Relaxed structures from a DFT study of interstitial C at the 1/2⟨111⟩ edge dislocation in Ta (Im-3m)

They can include metastable forms and reference structures, such as a clean host or a free molecule. Learned potentials proposed many of the starting structures, and made any amorphous part.

The defect in the dipole's cell (CTa414), relaxed in PBEsol with the first 230 atoms held:
415
Lattice="32.7401 0 0 0.522 27.8847 -2.6796 0 0 8.0389" pbc="T T T"
Ta 6.124 22.392 -1.351
Ta 9.01 22.459 -1.354
Ta 3.021 26.77 -1.357
Ta 6.016 26.922 -1.368
Ta 8.977 27.024 -1.365
Ta 0.838 17.426 -1.303
Ta 3.545 17.599 -1.323
Ta 6.289 17.736 -1.341
Ta 9.064 17.816 -1.35
Ta 33.022 22.151 -1.322
Ta 3.224 22.286 -1.338
Ta 32.755 26.607 -1.344
Ta 6.184 5.792 -0.051
Ta 9.29 5.956 -0.074
Ta 5.526 10.532 -0.064
Ta 8.22 10.731 -0.057
Ta 30.217 0.892 0.003
Ta 0.45 1.016 0.001
Ta 3.452 1.175 -0.011
Ta 6.456 1.334 -0.024
Ta 9.433 1.44 -0.022
Ta 12.394 1.43 0
Ta 24.4 5.441 -0.013
Ta 27.278 5.415 -0.011
Ta 30.16 5.448 -0.01
Ta 0.31 5.53 -0.017
Ta 21.514 5.519 -0.007
Ta 3.221 5.647 -0.031
Ta 18.609 5.633 0.006
Ta 15.654 5.775 0.022
Ta 24.496 10.09 -0.008
Ta 27.282 10.057 -0.012
Ta 30.071 10.093 -0.016
Ta 32.836 10.195 -0.029
Ta 2.827 10.346 -0.049
Ta 16.301 10.52 0.037
Ta 13.612 10.721 0.035
Ta 10.917 10.816 -0.008
Ta 32.749 14.962 0.012
Ta 2.711 15.147 0.001
Ta 5.425 15.317 -0.012
Ta 8.166 15.443 -0.017
Ta 10.923 15.487 -0.01
Ta 2.491 19.928 0.037
Ta 5.278 20.05 0.007
Ta 8.097 20.133 -0.005
Ta 2.1 24.481 -0.013
Ta 5.075 24.625 -0.025
Ta 8.014 24.724 -0.022
Ta 12.561 5.95 0.053
Ta 7.46 8.271 1.176
Ta 10.058 8.4 1.231
Ta 26.304 3.124 1.326
Ta 29.222 3.143 1.336
Ta 32.152 3.226 1.341
Ta 2.375 3.358 1.334
Ta 5.379 3.523 1.317
Ta 14.437 3.62 1.349
Ta 8.407 3.675 1.308
Ta 11.422 3.705 1.332
Ta 26.337 7.727 1.329
Ta 29.168 7.74 1.324
Ta 23.509 7.775 1.338
Ta 31.992 7.807 1.313
Ta 2.052 7.918 1.29
Ta 4.8 8.064 1.252
Ta 29.122 12.422 1.332
Ta 31.87 12.525 1.331
Ta 1.853 12.686 1.319
Ta 4.556 12.866 1.307
Ta 7.261 13.045 1.297
Ta 10 13.134 1.318
Ta 7.211 17.77 1.335
Ta 9.994 17.827 1.328
Ta 4.193 22.325 1.336
Ta 7.087 22.419 1.327
Ta 9.971 22.469 1.326
Ta 1.018 26.662 1.331
Ta 4.022 26.824 1.318
Ta 7.006 26.964 1.311
Ta 9.959 27.041 1.319
Ta 20.7 7.869 1.353
Ta 17.931 8 1.388
Ta 15.235 8.176 1.435
Ta 12.756 13.113 1.352
Ta 1.737 17.488 1.371
Ta 4.455 17.65 1.35
Ta 1.268 22.199 1.351
Ta 12.629 8.385 1.503
Ta 4.202 5.692 2.644
Ta 7.202 5.856 2.614
Ta 10.363 5.958 2.646
Ta 1.011 10.242 2.645
Ta 3.728 10.404 2.624
Ta 6.424 10.602 2.617
Ta 9.121 10.777 2.63
Ta 31.204 0.927 2.684
Ta 1.449 1.067 2.677
Ta 4.454 1.229 2.664
Ta 7.45 1.376 2.654
Ta 10.42 1.453 2.664
Ta 25.359 5.426 2.667
Ta 28.238 5.42 2.67
Ta 22.477 5.488 2.669
Ta 31.122 5.47 2.668
Ta 1.277 5.566 2.659
Ta 19.581 5.592 2.681
Ta 16.645 5.724 2.694
Ta 13.601 5.907 2.734
Ta 25.423 10.071 2.669
Ta 28.213 10.061 2.667
Ta 30.996 10.12 2.661
Ta 17.199 10.456 2.713
Ta 14.51 10.66 2.716
Ta 11.815 10.803 2.696
Ta 30.944 14.846 2.698
Ta 0.909 15.026 2.688
Ta 3.613 15.205 2.676
Ta 6.336 15.366 2.664
Ta 9.084 15.467 2.664
Ta 0.666 19.828 2.743
Ta 3.415 19.972 2.705
Ta 6.216 20.083 2.682
Ta 9.04 20.15 2.671
Ta 32.833 24.369 2.678
Ta 3.096 24.533 2.661
Ta 6.058 24.664 2.655
Ta 8.988 24.746 2.66
Ta 8.321 8.349 3.827
Ta 5.696 8.124 3.917
Ta 27.276 3.122 4.009
Ta 30.196 3.165 4.017
Ta 0.395 3.265 4.02
Ta 3.371 3.411 4.008
Ta 6.389 3.582 3.99
Ta 15.448 3.561 4.022
Ta 9.412 3.696 3.997
Ta 12.428 3.689 4.02
Ta 27.281 7.724 4.008
Ta 0.189 7.84 3.988
Ta 21.633 7.833 4.026
Ta 24.45 7.754 4.015
Ta 30.111 7.757 4.001
Ta 2.975 7.963 3.957
Ta 10.906 8.393 4.021
Ta 30.04 12.447 4.013
Ta 32.78 12.575 4.008
Ta 2.755 12.745 3.994
Ta 5.456 12.93 3.983
Ta 8.17 13.087 3.979
Ta 10.92 13.139 4.009
Ta 2.639 17.546 4.044
Ta 5.37 17.695 4.024
Ta 8.136 17.797 4.011
Ta 2.249 22.244 4.026
Ta 5.159 22.36 4.012
Ta 8.049 22.442 4.005
Ta 31.755 26.557 4.019
Ta 2.019 26.716 4.007
Ta 5.021 26.875 3.994
Ta 7.993 26.998 3.992
Ta 10.939 27.048 4.005
Ta 18.849 7.953 4.055
Ta 16.126 8.109 4.093
Ta 32.679 17.36 4.059
Ta 13.497 8.335 4.184
Ta 5.456 1.284 5.339
Ta 8.444 1.413 5.335
Ta 26.318 5.417 5.347
Ta 29.198 5.43 5.35
Ta 23.439 5.462 5.347
Ta 32.085 5.498 5.346
Ta 2.246 5.605 5.333
Ta 5.189 5.74 5.317
Ta 8.249 5.922 5.276
Ta 26.352 10.06 5.348
Ta 29.143 10.073 5.346
Ta 31.918 10.155 5.336
Ta 1.921 10.292 5.318
Ta 4.627 10.466 5.299
Ta 7.32 10.672 5.3
Ta 10.018 10.806 5.327
Ta 7.25 15.409 5.342
Ta 10.004 15.482 5.346
Ta 9.983 20.16 5.349
Ta 4.088 24.581 5.337
Ta 7.038 24.697 5.336
Ta 9.961 24.76 5.342
Ta 29.233 0.866 5.36
Ta 32.195 0.968 5.363
Ta 2.45 1.121 5.352
Ta 11.407 1.449 5.353
Ta 20.549 5.554 5.356
Ta 17.63 5.677 5.368
Ta 14.644 5.837 5.394
Ta 11.507 5.959 5.377
Ta 15.404 10.589 5.397
Ta 12.712 10.77 5.39
Ta 31.848 14.901 5.376
Ta 1.809 15.088 5.364
Ta 4.518 15.263 5.351
Ta 1.574 19.88 5.41
Ta 4.345 20.013 5.374
Ta 7.156 20.11 5.358
Ta 1.099 24.425 5.352
Ta 9.189 8.391 6.52
Ta 3.892 8.011 6.624
Ta 6.586 8.191 6.572
Ta 28.249 3.129 6.692
Ta 31.172 3.193 6.699
Ta 1.382 3.31 6.697
Ta 4.373 3.466 6.682
Ta 7.401 3.637 6.664
Ta 10.419 3.708 6.684
Ta 13.432 3.663 6.708
Ta 25.393 7.737 6.691
Ta 28.225 7.728 6.686
Ta 22.569 7.802 6.701
Ta 31.052 7.78 6.677
Ta 1.123 7.877 6.66
Ta 19.771 7.909 6.722
Ta 30.956 12.482 6.692
Ta 0.948 12.629 6.683
Ta 3.656 12.804 6.67
Ta 6.357 12.991 6.659
Ta 9.083 13.117 6.666
Ta 11.839 13.132 6.7
Ta 17.023 8.051 6.76
Ta 14.357 8.252 6.83
Ta 11.758 8.401 6.805
Ta 25.486 17.112 -1.383
Ta 22.791 17.294 -1.42
Ta 20.096 17.458 -1.438
Ta 17.373 17.638 -1.402
Ta 11.847 17.829 -1.355
Ta 14.618 17.767 -1.368
Ta 20.604 22.214 -1.366
Ta 17.673 22.334 -1.378
Ta 14.774 22.43 -1.359
Ta 11.89 22.475 -1.354
Ta 28.184 17.08 -1.32
Ta 30.883 17.222 -1.3
Ta 26.757 21.924 -1.32
Ta 23.62 22.046 -1.288
Ta 29.992 21.976 -1.271
Ta 26.813 26.441 -1.348
Ta 23.838 26.539 -1.347
Ta 29.773 26.48 -1.335
Ta 20.836 26.693 -1.335
Ta 17.846 26.85 -1.338
Ta 11.921 27.045 -1.347
Ta 14.872 26.979 -1.336
Ta 19.327 19.91 -0.169
Ta 21.825 14.945 -0.056
Ta 19.118 15.113 -0.052
Ta 24.691 19.536 -0.146
Ta 22.057 19.749 -0.112
Ta 16.556 20.052 -0.057
Ta 27.274 0.845 -0.006
Ta 24.33 0.886 -0.019
Ta 21.365 1.001 -0.022
Ta 18.37 1.154 -0.01
Ta 15.371 1.312 -0.001
Ta 21.732 10.186 0.001
Ta 18.999 10.329 0.018
Ta 27.29 14.748 -0.007
Ta 24.544 14.799 -0.038
Ta 30.036 14.803 0.019
Ta 16.409 15.305 -0.02
Ta 13.673 15.436 -0.008
Ta 27.279 19.483 0.027
Ta 13.749 20.139 -0.032
Ta 10.923 20.167 -0.014
Ta 25.809 24.201 0.006
Ta 28.826 24.197 0.015
Ta 22.771 24.334 0.001
Ta 31.837 24.313 0.008
Ta 19.773 24.484 0.006
Ta 16.806 24.637 0.002
Ta 13.862 24.735 -0.005
Ta 10.934 24.767 -0.013
Ta 32.504 19.767 0.078
Ta 29.872 19.543 0.166
Ta 21.002 17.341 1.226
Ta 23.384 3.182 1.32
Ta 20.439 3.293 1.319
Ta 17.457 3.446 1.333
Ta 26.365 12.404 1.325
Ta 23.614 12.476 1.319
Ta 20.883 12.607 1.322
Ta 18.174 12.779 1.334
Ta 26.387 17.084 1.315
Ta 23.698 17.2 1.272
Ta 18.265 17.563 1.263
Ta 15.53 17.727 1.303
Ta 12.776 17.817 1.322
Ta 24.648 21.983 1.32
Ta 18.611 22.277 1.292
Ta 15.729 22.404 1.32
Ta 12.849 22.468 1.323
Ta 27.807 26.447 1.338
Ta 24.841 26.504 1.326
Ta 30.769 26.519 1.342
Ta 21.842 26.632 1.339
Ta 18.841 26.787 1.342
Ta 15.855 26.944 1.344
Ta 12.902 27.032 1.338
Ta 15.474 12.978 1.353
Ta 29.082 17.114 1.374
Ta 31.78 17.293 1.382
Ta 27.914 21.93 1.374
Ta 31.031 22.04 1.381
Ta 21.56 22.118 1.383
Ta 25.557 19.513 2.54
Ta 20.066 19.656 2.457
Ta 22.726 14.888 2.629
Ta 20.015 15.044 2.626
Ta 22.899 19.663 2.566
Ta 17.406 20.011 2.624
Ta 14.672 20.114 2.649
Ta 23.823 24.327 2.643
Ta 25.315 0.859 2.66
Ta 28.255 0.852 2.676
Ta 22.358 0.951 2.657
Ta 19.368 1.098 2.668
Ta 16.372 1.258 2.676
Ta 13.385 1.398 2.681
Ta 22.651 10.147 2.677
Ta 19.906 10.275 2.69
Ta 25.454 14.775 2.651
Ta 28.208 14.755 2.683
Ta 17.303 15.234 2.652
Ta 14.58 15.396 2.672
Ta 11.837 15.479 2.671
Ta 11.863 20.165 2.662
Ta 26.833 24.202 2.678
Ta 29.827 24.224 2.695
Ta 20.772 24.467 2.681
Ta 17.79 24.58 2.687
Ta 14.84 24.708 2.676
Ta 11.908 24.767 2.669
Ta 28.124 19.487 2.798
Ta 30.731 19.626 2.812
C 21.37 21.033 3.305
Ta 21.885 17.327 3.932
Ta 21.424 3.249 3.997
Ta 24.359 3.156 4.001
Ta 18.455 3.391 4.007
Ta 24.528 12.447 3.999
Ta 27.284 12.402 4.007
Ta 21.792 12.56 3.999
Ta 19.078 12.717 4.009
Ta 16.372 12.913 4.028
Ta 13.662 13.077 4.037
Ta 27.282 17.07 4.016
Ta 24.581 17.171 3.962
Ta 19.165 17.468 3.959
Ta 16.443 17.678 3.981
Ta 10.918 17.832 4.007
Ta 13.694 17.792 4.002
Ta 25.844 21.956 3.988
Ta 32.036 22.098 4.047
Ta 19.679 22.22 3.957
Ta 16.682 22.374 4
Ta 10.931 22.477 4.006
Ta 13.806 22.454 4.005
Ta 25.835 26.476 4.01
Ta 28.792 26.461 4.026
Ta 22.847 26.594 4.015
Ta 19.843 26.742 4.019
Ta 16.855 26.89 4.021
Ta 13.888 27.008 4.021
Ta 29.986 17.163 4.058
Ta 28.96 21.942 4.084
Ta 22.85 22.25 4.104
Ta 23.864 19.629 5.232
Ta 21.187 19.846 5.176
Ta 26.294 0.849 5.349
Ta 23.344 0.917 5.341
Ta 20.368 1.047 5.343
Ta 26.37 14.755 5.34
Ta 23.633 14.851 5.313
Ta 20.924 15.006 5.303
Ta 18.213 15.176 5.32
Ta 15.493 15.356 5.347
Ta 26.444 19.47 5.285
Ta 18.414 19.959 5.267
Ta 15.621 20.087 5.327
Ta 12.805 20.154 5.34
Ta 17.372 1.202 5.351
Ta 14.379 1.356 5.36
Ta 23.573 10.117 5.354
Ta 20.817 10.23 5.365
Ta 18.097 10.386 5.385
Ta 29.124 14.772 5.372
Ta 12.753 15.462 5.352
Ta 24.807 24.243 5.364
Ta 27.818 24.183 5.372
Ta 30.826 24.258 5.376
Ta 21.759 24.436 5.391
Ta 18.773 24.556 5.371
Ta 15.819 24.674 5.359
Ta 12.882 24.755 5.353
Ta 29.011 19.499 5.528
Ta 31.617 19.7 5.457
Ta 25.332 3.14 6.683
Ta 22.405 3.217 6.677
Ta 19.449 3.341 6.682
Ta 16.454 3.501 6.696
Ta 25.447 12.421 6.681
Ta 28.204 12.406 6.689
Ta 22.702 12.52 6.677
Ta 19.981 12.666 6.683
Ta 17.276 12.849 6.701
Ta 14.571 13.034 6.716

The defect in the dipole's cell (CTa414), relaxed in PBEsol with the first 234 atoms held:
415
Lattice="32.7401 0 0 0.522 27.8847 -2.6796 0 0 8.0389" pbc="T T T"
Ta 20.108 17.491 -1.393
Ta 17.391 17.65 -1.373
Ta 11.855 17.828 -1.352
Ta 14.636 17.769 -1.359
Ta 17.66 22.333 -1.36
Ta 14.77 22.425 -1.352
Ta 11.891 22.471 -1.352
Ta 8.977 27.024 -1.365
Ta 9.064 17.816 -1.35
Ta 17.841 26.846 -1.341
Ta 11.919 27.045 -1.347
Ta 14.866 26.98 -1.337
Ta 6.184 5.792 -0.051
Ta 9.29 5.956 -0.074
Ta 5.526 10.532 -0.064
Ta 8.22 10.731 -0.057
Ta 19.358 19.932 -0.06
Ta 21.366 0.99 -0.026
Ta 18.372 1.148 -0.014
Ta 15.372 1.312 -0.002
Ta 9.433 1.44 -0.022
Ta 12.394 1.43 0
Ta 24.4 5.441 -0.013
Ta 27.278 5.415 -0.011
Ta 0.31 5.53 -0.017
Ta 21.514 5.519 -0.007
Ta 3.221 5.647 -0.031
Ta 18.609 5.633 0.006
Ta 15.654 5.775 0.022
Ta 24.496 10.09 -0.008
Ta 27.282 10.057 -0.012
Ta 30.071 10.093 -0.016
Ta 21.73 10.191 0.004
Ta 32.836 10.195 -0.029
Ta 2.827 10.346 -0.049
Ta 18.999 10.337 0.022
Ta 16.301 10.52 0.037
Ta 13.612 10.721 0.035
Ta 10.917 10.816 -0.008
Ta 21.826 14.964 -0.037
Ta 19.126 15.146 -0.025
Ta 16.416 15.313 -0.011
Ta 8.166 15.443 -0.017
Ta 13.68 15.44 -0.005
Ta 10.923 15.487 -0.01
Ta 13.757 20.134 -0.019
Ta 16.574 20.053 -0.031
Ta 10.927 20.164 -0.012
Ta 19.754 24.496 -0.009
Ta 16.786 24.638 0.001
Ta 13.852 24.733 -0.004
Ta 10.933 24.766 -0.014
Ta 12.561 5.95 0.053
Ta 7.46 8.271 1.176
Ta 10.058 8.4 1.231
Ta 23.382 3.18 1.318
Ta 20.44 3.291 1.316
Ta 17.459 3.445 1.331
Ta 5.379 3.523 1.317
Ta 14.437 3.62 1.349
Ta 8.407 3.675 1.308
Ta 11.422 3.705 1.332
Ta 26.337 7.727 1.329
Ta 29.168 7.74 1.324
Ta 23.509 7.775 1.338
Ta 31.992 7.807 1.313
Ta 2.052 7.918 1.29
Ta 4.8 8.064 1.252
Ta 23.611 12.481 1.321
Ta 20.884 12.626 1.33
Ta 18.179 12.797 1.345
Ta 7.261 13.045 1.297
Ta 10 13.134 1.318
Ta 18.301 17.601 1.3
Ta 15.557 17.735 1.316
Ta 9.994 17.827 1.328
Ta 12.784 17.816 1.326
Ta 18.628 22.294 1.314
Ta 15.732 22.398 1.326
Ta 9.971 22.469 1.326
Ta 12.85 22.462 1.329
Ta 18.84 26.792 1.334
Ta 15.854 26.941 1.343
Ta 9.959 27.041 1.319
Ta 12.899 27.032 1.338
Ta 20.7 7.869 1.353
Ta 17.931 8 1.388
Ta 15.235 8.176 1.435
Ta 15.479 12.982 1.357
Ta 12.756 13.113 1.352
Ta 12.629 8.385 1.503
Ta 4.202 5.692 2.644
Ta 7.202 5.856 2.614
Ta 10.363 5.958 2.646
Ta 1.011 10.242 2.645
Ta 3.728 10.404 2.624
Ta 6.424 10.602 2.617
Ta 9.121 10.777 2.63
Ta 17.507 20.017 2.642
Ta 19.371 1.094 2.661
Ta 16.371 1.258 2.674
Ta 7.45 1.376 2.654
Ta 13.385 1.398 2.68
Ta 10.42 1.453 2.664
Ta 25.359 5.426 2.667
Ta 28.238 5.42 2.67
Ta 22.477 5.488 2.669
Ta 1.277 5.566 2.659
Ta 19.581 5.592 2.681
Ta 16.645 5.724 2.694
Ta 13.601 5.907 2.734
Ta 25.423 10.071 2.669
Ta 28.213 10.061 2.667
Ta 30.996 10.12 2.661
Ta 22.649 10.151 2.679
Ta 19.905 10.285 2.695
Ta 17.199 10.456 2.713
Ta 14.51 10.66 2.716
Ta 11.815 10.803 2.696
Ta 20.026 15.087 2.65
Ta 17.322 15.259 2.665
Ta 14.595 15.405 2.675
Ta 9.084 15.467 2.664
Ta 11.843 15.481 2.672
Ta 14.699 20.112 2.657
Ta 11.871 20.161 2.666
Ta 17.771 24.595 2.679
Ta 14.828 24.707 2.678
Ta 11.906 24.763 2.67
Ta 8.321 8.349 3.827
Ta 5.696 8.124 3.917
Ta 21.424 3.248 3.995
Ta 18.457 3.39 4.005
Ta 6.389 3.582 3.99
Ta 15.448 3.561 4.022
Ta 9.412 3.696 3.997
Ta 12.428 3.689 4.02
Ta 27.281 7.724 4.008
Ta 0.189 7.84 3.988
Ta 21.633 7.833 4.026
Ta 24.45 7.754 4.015
Ta 30.111 7.757 4.001
Ta 2.975 7.963 3.957
Ta 10.906 8.393 4.021
Ta 24.526 12.447 4
Ta 21.789 12.573 4.006
Ta 19.079 12.739 4.021
Ta 5.456 12.93 3.983
Ta 16.379 12.921 4.033
Ta 8.17 13.087 3.979
Ta 10.92 13.139 4.009
Ta 13.668 13.081 4.038
Ta 19.207 17.548 3.973
Ta 16.476 17.695 3.991
Ta 10.925 17.831 4.008
Ta 13.711 17.797 4.004
Ta 19.601 22.253 3.99
Ta 13.809 22.446 4.009
Ta 16.695 22.367 4.003
Ta 10.931 22.473 4.006
Ta 19.839 26.737 4.01
Ta 16.845 26.896 4.022
Ta 10.939 27.048 4.005
Ta 13.882 27.01 4.021
Ta 18.849 7.953 4.055
Ta 16.126 8.109 4.093
Ta 13.497 8.335 4.184
Ta 20.37 1.039 5.337
Ta 17.372 1.202 5.349
Ta 8.444 1.413 5.335
Ta 26.318 5.417 5.347
Ta 29.198 5.43 5.35
Ta 23.439 5.462 5.347
Ta 32.085 5.498 5.346
Ta 2.246 5.605 5.333
Ta 5.189 5.74 5.317
Ta 8.249 5.922 5.276
Ta 26.352 10.06 5.348
Ta 29.143 10.073 5.346
Ta 31.918 10.155 5.336
Ta 1.921 10.292 5.318
Ta 4.627 10.466 5.299
Ta 7.32 10.672 5.3
Ta 10.018 10.806 5.327
Ta 20.926 15.027 5.326
Ta 18.225 15.203 5.339
Ta 10.004 15.482 5.346
Ta 18.436 19.977 5.312
Ta 12.814 20.15 5.343
Ta 15.638 20.085 5.333
Ta 9.983 20.16 5.349
Ta 9.961 24.76 5.342
Ta 11.407 1.449 5.353
Ta 14.378 1.357 5.36
Ta 20.549 5.554 5.356
Ta 17.63 5.677 5.368
Ta 14.644 5.837 5.394
Ta 11.507 5.959 5.377
Ta 23.571 10.117 5.355
Ta 20.815 10.236 5.369
Ta 18.097 10.394 5.388
Ta 15.404 10.589 5.397
Ta 12.712 10.77 5.39
Ta 15.508 15.362 5.352
Ta 12.762 15.465 5.354
Ta 18.76 24.547 5.355
Ta 15.805 24.675 5.359
Ta 12.879 24.753 5.352
Ta 9.189 8.391 6.52
Ta 3.892 8.011 6.624
Ta 6.586 8.191 6.572
Ta 22.405 3.211 6.675
Ta 19.451 3.338 6.679
Ta 4.373 3.466 6.682
Ta 16.456 3.501 6.696
Ta 7.401 3.637 6.664
Ta 10.419 3.708 6.684
Ta 13.432 3.663 6.708
Ta 25.393 7.737 6.691
Ta 28.225 7.728 6.686
Ta 22.569 7.802 6.701
Ta 31.052 7.78 6.677
Ta 1.123 7.877 6.66
Ta 19.771 7.909 6.722
Ta 22.698 12.524 6.682
Ta 19.98 12.682 6.695
Ta 17.279 12.858 6.708
Ta 6.357 12.991 6.659
Ta 14.575 13.037 6.719
Ta 9.083 13.117 6.666
Ta 11.839 13.132 6.7
Ta 17.023 8.051 6.76
Ta 14.357 8.252 6.83
Ta 11.758 8.401 6.805
Ta 25.487 17.114 -1.38
Ta 22.799 17.295 -1.393
Ta 23.551 22.052 -1.386
Ta 20.578 22.21 -1.37
Ta 32.908 22.17 -1.384
Ta 3.222 22.287 -1.355
Ta 6.125 22.391 -1.358
Ta 9.011 22.458 -1.357
Ta 26.807 26.44 -1.351
Ta 23.833 26.532 -1.359
Ta 32.74 26.606 -1.358
Ta 20.837 26.684 -1.352
Ta 3.022 26.774 -1.362
Ta 6.021 26.924 -1.373
Ta 28.18 17.057 -1.306
Ta 30.886 17.18 -1.307
Ta 0.824 17.437 -1.324
Ta 3.536 17.604 -1.337
Ta 6.287 17.734 -1.349
Ta 26.592 21.934 -1.344
Ta 29.766 26.489 -1.336
Ta 29.65 21.881 -1.012
Ta 24.707 19.548 -0.167
Ta 22.08 19.775 -0.086
Ta 27.273 0.837 -0.007
Ta 24.33 0.875 -0.024
Ta 30.217 0.897 0.001
Ta 0.448 1.02 0
Ta 3.454 1.176 -0.015
Ta 6.458 1.335 -0.025
Ta 30.159 5.447 -0.01
Ta 27.281 14.738 -0.005
Ta 24.535 14.804 -0.037
Ta 30.035 14.782 0.023
Ta 32.754 14.956 0.004
Ta 2.717 15.144 -0.005
Ta 5.427 15.316 -0.018
Ta 27.305 19.517 0.001
Ta 2.489 19.927 0
Ta 5.282 20.045 -0.011
Ta 8.1 20.13 -0.011
Ta 25.761 24.215 0.001
Ta 28.759 24.24 0.032
Ta 22.757 24.333 -0.019
Ta 31.812 24.335 0.013
Ta 2.107 24.488 -0.045
Ta 5.086 24.63 -0.037
Ta 8.019 24.725 -0.026
Ta 32.502 19.757 0.056
Ta 29.89 19.428 0.214
Ta 26.301 3.127 1.327
Ta 29.218 3.147 1.337
Ta 32.149 3.228 1.34
Ta 2.374 3.361 1.331
Ta 26.362 12.404 1.327
Ta 29.122 12.414 1.335
Ta 31.873 12.517 1.332
Ta 1.855 12.686 1.317
Ta 4.558 12.865 1.305
Ta 26.385 17.083 1.314
Ta 23.695 17.224 1.291
Ta 21.005 17.429 1.285
Ta 1.74 17.486 1.347
Ta 4.459 17.645 1.338
Ta 7.211 17.768 1.329
Ta 24.589 21.979 1.279
Ta 1.305 22.206 1.309
Ta 21.561 22.163 1.308
Ta 4.212 22.325 1.309
Ta 7.093 22.418 1.317
Ta 24.816 26.499 1.324
Ta 30.763 26.526 1.34
Ta 21.836 26.631 1.326
Ta 1.034 26.686 1.309
Ta 4.043 26.838 1.311
Ta 7.014 26.967 1.307
Ta 29.073 17.073 1.401
Ta 31.782 17.256 1.371
Ta 27.772 21.95 1.419
Ta 30.991 22.004 1.369
Ta 27.787 26.452 1.35
Ta 25.586 19.493 2.513
Ta 22.725 14.902 2.642
Ta 22.973 19.709 2.576
Ta 20.276 19.885 2.61
Ta 32.885 24.451 2.616
Ta 3.122 24.552 2.632
Ta 6.064 24.669 2.645
Ta 22.356 0.947 2.654
Ta 25.309 0.859 2.659
Ta 28.25 0.854 2.679
Ta 31.202 0.934 2.679
Ta 1.454 1.079 2.671
Ta 4.459 1.235 2.658
Ta 31.121 5.472 2.668
Ta 28.198 14.74 2.686
Ta 25.446 14.773 2.65
Ta 30.945 14.827 2.701
Ta 0.913 15.021 2.679
Ta 3.616 15.201 2.669
Ta 6.336 15.366 2.661
Ta 0.702 19.783 2.687
Ta 3.43 19.967 2.677
Ta 6.22 20.078 2.671
Ta 9.041 20.148 2.67
Ta 26.792 24.198 2.691
Ta 29.83 24.221 2.689
Ta 23.764 24.27 2.659
Ta 20.748 24.443 2.668
Ta 8.989 24.746 2.658
Ta 28.154 19.519 2.807
Ta 30.768 19.566 2.817
Ta 32.246 22.107 3.77
Ta 25.632 21.929 3.946
Ta 27.275 3.123 4.009
Ta 24.356 3.156 4
Ta 30.193 3.17 4.018
Ta 0.393 3.267 4.02
Ta 3.372 3.413 4.007
Ta 27.281 12.398 4.01
Ta 30.042 12.44 4.016
Ta 32.784 12.571 4.006
Ta 2.757 12.746 3.992
Ta 27.286 17.068 4.02
Ta 24.589 17.16 3.973
Ta 21.903 17.365 3.964
Ta 2.639 17.544 4.032
Ta 5.371 17.694 4.015
Ta 8.136 17.796 4.009
Ta 22.547 22.112 3.978
Ta 2.326 22.254 3.989
Ta 5.173 22.36 3.999
Ta 8.05 22.44 4.001
Ta 28.8 26.435 4.042
Ta 25.827 26.452 4.006
Ta 22.84 26.575 4.003
Ta 31.765 26.576 4.021
Ta 2.033 26.731 3.999
Ta 5.031 26.882 3.986
Ta 7.997 26.999 3.99
Ta 29.986 17.136 4.067
Ta 32.684 17.358 4.051
Ta 29.179 21.91 4.121
Ta 26.429 19.477 5.25
Ta 23.842 19.635 5.223
Ta 26.288 0.846 5.348
Ta 23.341 0.91 5.336
Ta 2.455 1.129 5.349
Ta 5.461 1.288 5.337
Ta 23.628 14.846 5.32
Ta 26.362 14.75 5.341
Ta 4.514 15.266 5.346
Ta 7.249 15.409 5.341
Ta 21.182 19.835 5.28
Ta 24.786 24.22 5.333
Ta 1.12 24.447 5.323
Ta 21.751 24.388 5.343
Ta 4.096 24.587 5.327
Ta 7.042 24.697 5.331
Ta 29.233 0.866 5.366
Ta 32.195 0.981 5.363
Ta 29.12 14.76 5.375
Ta 31.85 14.887 5.373
Ta 1.807 15.094 5.357
Ta 31.549 19.81 5.438
Ta 1.551 19.892 5.373
Ta 4.338 20.013 5.359
Ta 7.155 20.107 5.353
Ta 27.81 24.162 5.37
Ta 30.829 24.184 5.383
Ta 28.978 19.412 5.541
C 31.024 21.992 5.453
Ta 25.331 3.133 6.684
Ta 28.248 3.128 6.693
Ta 31.171 3.199 6.697
Ta 1.382 3.313 6.695
Ta 25.442 12.419 6.682
Ta 28.202 12.401 6.692
Ta 30.959 12.473 6.693
Ta 0.95 12.628 6.681
Ta 3.657 12.805 6.667
